Relaxed structures from a DFT study of OH adsorbed on Mo(111)

They can include metastable forms and reference structures, such as a clean host or a free molecule. Learned potentials proposed many of the starting structures, and made any amorphous part.

A slab (HMo84O), relaxed in rev-vdW-DF2 with the first 42 atoms held:
86
Lattice="11.7814 0 0 -5.8907 10.203 0 0 0 25" pbc="T T F"
Mo 9.257 0.486 6
Mo 1.683 1.943 6
Mo 5.891 3.401 6
Mo -1.683 4.859 6
Mo 2.525 6.316 6
Mo 6.732 7.774 6
Mo -0.841 9.231 6
Mo 6.732 0.972 6.909
Mo -0.841 2.429 6.909
Mo 3.366 3.887 6.909
Mo 7.574 5.344 6.909
Mo 0 6.802 6.909
Mo 4.208 8.26 6.909
Mo -3.366 9.717 6.909
Mo 0 0 7.818
Mo 4.208 1.458 7.818
Mo 8.415 2.915 7.818
Mo 0.842 4.373 7.818
Mo 5.049 5.83 7.818
Mo -2.525 7.288 7.818
Mo 1.683 8.745 7.818
Mo 9.257 0.486 8.727
Mo 1.683 1.943 8.727
Mo 5.891 3.401 8.727
Mo -1.683 4.859 8.727
Mo 2.525 6.316 8.727
Mo 6.732 7.774 8.727
Mo -0.841 9.231 8.727
Mo 6.732 0.972 9.636
Mo -0.841 2.429 9.636
Mo 3.366 3.887 9.636
Mo 7.574 5.344 9.636
Mo 0 6.802 9.636
Mo 4.208 8.26 9.636
Mo -3.366 9.717 9.636
Mo 0 0 10.545
Mo 4.208 1.458 10.545
Mo 8.415 2.915 10.545
Mo 0.842 4.373 10.545
Mo 5.049 5.83 10.545
Mo -2.525 7.288 10.545
Mo 1.683 8.745 10.545
Mo 9.256 0.488 11.464
Mo 1.683 1.943 11.464
Mo 5.89 3.405 11.466
Mo -1.686 4.863 11.465
Mo 2.526 6.317 11.465
Mo 6.734 7.773 11.468
Mo -0.841 9.23 11.468
Mo 6.737 0.973 12.401
Mo -0.848 2.424 12.397
Mo 3.366 3.883 12.396
Mo 7.565 5.353 12.38
Mo -0.003 6.799 12.395
Mo 4.209 8.252 12.396
Mo -3.369 9.71 12.401
Mo -0.002 0.003 13.291
Mo 4.207 1.449 13.294
Mo 8.404 2.933 13.294
Mo 0.838 4.364 13.289
Mo 5.059 5.832 13.303
Mo -2.542 7.278 13.305
Mo 1.676 8.746 13.287
Mo -1.704 4.854 14.245
Mo 9.252 0.479 14.274
Mo 1.68 1.944 14.284
Mo 5.896 3.41 14.264
Mo 2.522 6.311 14.287
Mo 6.729 7.754 14.302
Mo -0.856 9.221 14.287
Mo 6.748 0.989 15.026
Mo -0.872 2.429 15.022
Mo 3.37 3.873 15.02
Mo -0.01 6.784 15.013
Mo 4.198 8.266 15.02
Mo -3.377 9.714 15.027
Mo 7.566 5.336 15.107
Mo 11.774 -0.001 15.74
Mo 4.197 1.45 15.74
Mo 0.835 4.374 15.736
Mo 1.674 8.74 15.735
Mo 8.415 2.908 15.801
Mo 4.952 5.854 15.755
Mo -2.486 7.336 15.765
O 7.963 4.521 17.087
H 7.202 4.426 17.688

A slab (HMo84O), relaxed in rev-vdW-DF2 with the first 42 atoms held:
86
Lattice="11.7814 0 0 -5.8907 10.203 0 0 0 25" pbc="T T F"
Mo 9.257 0.486 6
Mo 1.683 1.943 6
Mo 5.891 3.401 6
Mo -1.683 4.859 6
Mo 2.525 6.316 6
Mo 6.732 7.774 6
Mo -0.841 9.231 6
Mo 6.732 0.972 6.909
Mo -0.841 2.429 6.909
Mo 3.366 3.887 6.909
Mo 7.574 5.344 6.909
Mo 0 6.802 6.909
Mo 4.208 8.26 6.909
Mo -3.366 9.717 6.909
Mo 0 0 7.818
Mo 4.208 1.458 7.818
Mo 8.415 2.915 7.818
Mo 0.842 4.373 7.818
Mo 5.049 5.83 7.818
Mo -2.525 7.288 7.818
Mo 1.683 8.745 7.818
Mo 9.257 0.486 8.727
Mo 1.683 1.943 8.727
Mo 5.891 3.401 8.727
Mo -1.683 4.859 8.727
Mo 2.525 6.316 8.727
Mo 6.732 7.774 8.727
Mo -0.841 9.231 8.727
Mo 6.732 0.972 9.636
Mo -0.841 2.429 9.636
Mo 3.366 3.887 9.636
Mo 7.574 5.344 9.636
Mo 0 6.802 9.636
Mo 4.208 8.26 9.636
Mo -3.366 9.717 9.636
Mo 0 0 10.545
Mo 4.208 1.458 10.545
Mo 8.415 2.915 10.545
Mo 0.842 4.373 10.545
Mo 5.049 5.83 10.545
Mo -2.525 7.288 10.545
Mo 1.683 8.745 10.545
Mo 9.258 0.485 11.469
Mo 1.686 1.946 11.468
Mo 5.895 3.393 11.461
Mo -1.685 4.86 11.468
Mo 2.517 6.317 11.461
Mo 6.739 7.781 11.461
Mo -0.841 9.231 11.466
Mo 6.73 0.966 12.405
Mo -0.843 2.424 12.406
Mo 3.368 3.883 12.4
Mo 7.57 5.34 12.399
Mo 0 6.799 12.404
Mo 4.207 8.252 12.399
Mo -3.365 9.713 12.405
Mo 5.048 5.827 13.211
Mo 4.202 1.462 13.291
Mo 8.41 2.921 13.291
Mo 0.844 4.369 13.293
Mo -2.531 7.283 13.292
Mo 1.686 8.742 13.292
Mo 5.881 10.198 13.291
Mo 9.245 0.492 14.297
Mo 1.668 1.932 14.295
Mo 5.873 3.436 14.283
Mo -1.676 4.857 14.296
Mo 2.557 6.305 14.28
Mo 6.703 7.74 14.276
Mo -0.846 9.228 14.298
Mo 6.721 0.977 15.019
Mo -0.848 2.425 15.028
Mo 3.379 3.902 15.028
Mo 7.536 5.349 15.025
Mo 0.01 6.799 15.022
Mo 4.211 8.227 15.024
Mo -3.378 9.705 15.017
Mo 4.198 1.45 15.736
Mo 8.406 2.913 15.735
Mo 0.832 4.367 15.737
Mo -2.529 7.286 15.736
Mo 1.672 8.744 15.736
Mo 5.879 10.195 15.736
Mo 5.038 5.824 15.92
O 4.863 5.858 17.81
H 4.118 6.012 18.412

A slab (HMo84O), relaxed in rev-vdW-DF2 with the first 42 atoms held:
86
Lattice="11.7814 0 0 -5.8907 10.203 0 0 0 25" pbc="T T F"
Mo 9.257 0.486 6
Mo 1.683 1.943 6
Mo 5.891 3.401 6
Mo -1.683 4.859 6
Mo 2.525 6.316 6
Mo 6.732 7.774 6
Mo -0.841 9.231 6
Mo 6.732 0.972 6.909
Mo -0.841 2.429 6.909
Mo 3.366 3.887 6.909
Mo 7.574 5.344 6.909
Mo 0 6.802 6.909
Mo 4.208 8.26 6.909
Mo -3.366 9.717 6.909
Mo 0 0 7.818
Mo 4.208 1.458 7.818
Mo 8.415 2.915 7.818
Mo 0.842 4.373 7.818
Mo 5.049 5.83 7.818
Mo -2.525 7.288 7.818
Mo 1.683 8.745 7.818
Mo 9.257 0.486 8.727
Mo 1.683 1.943 8.727
Mo 5.891 3.401 8.727
Mo -1.683 4.859 8.727
Mo 2.525 6.316 8.727
Mo 6.732 7.774 8.727
Mo -0.841 9.231 8.727
Mo 6.732 0.972 9.636
Mo -0.841 2.429 9.636
Mo 3.366 3.887 9.636
Mo 7.574 5.344 9.636
Mo 0 6.802 9.636
Mo 4.208 8.26 9.636
Mo -3.366 9.717 9.636
Mo 0 0 10.545
Mo 4.208 1.458 10.545
Mo 8.415 2.915 10.545
Mo 0.842 4.373 10.545
Mo 5.049 5.83 10.545
Mo -2.525 7.288 10.545
Mo 1.683 8.745 10.545
Mo 9.262 0.487 11.467
Mo 1.681 1.945 11.465
Mo 5.891 3.402 11.463
Mo -1.68 4.856 11.466
Mo 2.524 6.315 11.469
Mo 6.732 7.775 11.465
Mo -0.84 9.234 11.464
Mo 6.737 0.975 12.399
Mo -0.83 2.421 12.38
Mo 3.358 3.881 12.397
Mo 7.572 5.333 12.397
Mo -0.001 6.796 12.395
Mo 4.207 8.256 12.396
Mo -3.366 9.715 12.398
Mo -0.003 0.012 13.302
Mo 4.207 1.457 13.292
Mo 8.428 2.912 13.295
Mo 0.829 4.356 13.305
Mo 5.043 5.83 13.287
Mo -2.534 7.288 13.291
Mo 1.672 8.749 13.292
Mo -1.689 4.842 14.245
Mo 9.261 0.498 14.263
Mo 1.659 1.942 14.301
Mo 5.876 3.401 14.275
Mo 2.507 6.31 14.291
Mo 6.723 7.777 14.283
Mo -0.848 9.232 14.283
Mo 6.748 0.993 15.027
Mo 3.356 3.882 15.023
Mo 7.57 5.318 15.018
Mo -0.021 6.794 15.017
Mo 4.191 8.262 15.018
Mo -3.359 9.718 15.024
Mo -0.854 2.423 15.107
Mo 4.206 1.459 15.742
Mo 5.038 5.826 15.735
Mo -2.534 7.284 15.735
Mo 1.676 8.737 15.736
Mo 8.399 2.918 15.802
Mo 0.872 4.423 15.767
Mo 5.925 10.113 15.754
O 10.06 2.694 17.085
H 10.065 1.916 17.673

A slab (HMo84O), relaxed in rev-vdW-DF2 with the first 42 atoms held:
86
Lattice="11.7814 0 0 -5.8907 10.203 0 0 0 25" pbc="T T F"
Mo 9.257 0.486 6
Mo 1.683 1.943 6
Mo 5.891 3.401 6
Mo -1.683 4.859 6
Mo 2.525 6.316 6
Mo 6.732 7.774 6
Mo -0.841 9.231 6
Mo 6.732 0.972 6.909
Mo -0.841 2.429 6.909
Mo 3.366 3.887 6.909
Mo 7.574 5.344 6.909
Mo 0 6.802 6.909
Mo 4.208 8.26 6.909
Mo -3.366 9.717 6.909
Mo 0 0 7.818
Mo 4.208 1.458 7.818
Mo 8.415 2.915 7.818
Mo 0.842 4.373 7.818
Mo 5.049 5.83 7.818
Mo -2.525 7.288 7.818
Mo 1.683 8.745 7.818
Mo 9.257 0.486 8.727
Mo 1.683 1.943 8.727
Mo 5.891 3.401 8.727
Mo -1.683 4.859 8.727
Mo 2.525 6.316 8.727
Mo 6.732 7.774 8.727
Mo -0.841 9.231 8.727
Mo 6.732 0.972 9.636
Mo -0.841 2.429 9.636
Mo 3.366 3.887 9.636
Mo 7.574 5.344 9.636
Mo 0 6.802 9.636
Mo 4.208 8.26 9.636
Mo -3.366 9.717 9.636
Mo 0 0 10.545
Mo 4.208 1.458 10.545
Mo 8.415 2.915 10.545
Mo 0.842 4.373 10.545
Mo 5.049 5.83 10.545
Mo -2.525 7.288 10.545
Mo 1.683 8.745 10.545
Mo 9.264 0.493 11.461
Mo 1.684 1.943 11.466
Mo 5.891 3.401 11.469
Mo -1.68 4.861 11.468
Mo 2.529 6.308 11.461
Mo 6.73 7.775 11.468
Mo -0.849 9.232 11.461
Mo 6.732 0.964 12.399
Mo -0.841 2.425 12.405
Mo 3.364 3.881 12.405
Mo 7.572 5.339 12.406
Mo 0.001 6.798 12.4
Mo 4.204 8.255 12.399
Mo -3.366 9.714 12.404
Mo 1.682 8.743 13.211
Mo 4.21 1.454 13.292
Mo 8.406 2.91 13.292
Mo 0.836 4.377 13.291
Mo 5.044 5.836 13.292
Mo -2.522 7.284 13.293
Mo 5.885 10.198 13.293
Mo 9.227 0.452 14.277
Mo 1.678 1.941 14.298
Mo 5.879 3.407 14.297
Mo -1.698 4.847 14.294
Mo 2.506 6.351 14.283
Mo 6.74 7.772 14.296
Mo -0.809 9.22 14.28
Mo 6.736 0.94 15.025
Mo -0.853 2.417 15.017
Mo 3.355 3.892 15.019
Mo 7.567 5.34 15.029
Mo 0.013 6.817 15.028
Mo 4.17 8.264 15.025
Mo -3.357 9.714 15.022
Mo 4.196 1.456 15.736
Mo 8.403 2.907 15.736
Mo 0.831 4.365 15.736
Mo 5.04 5.828 15.735
Mo -2.534 7.282 15.738
Mo 5.886 10.201 15.737
Mo 1.671 8.739 15.92
O 1.494 8.769 17.81
H 0.747 8.924 18.409
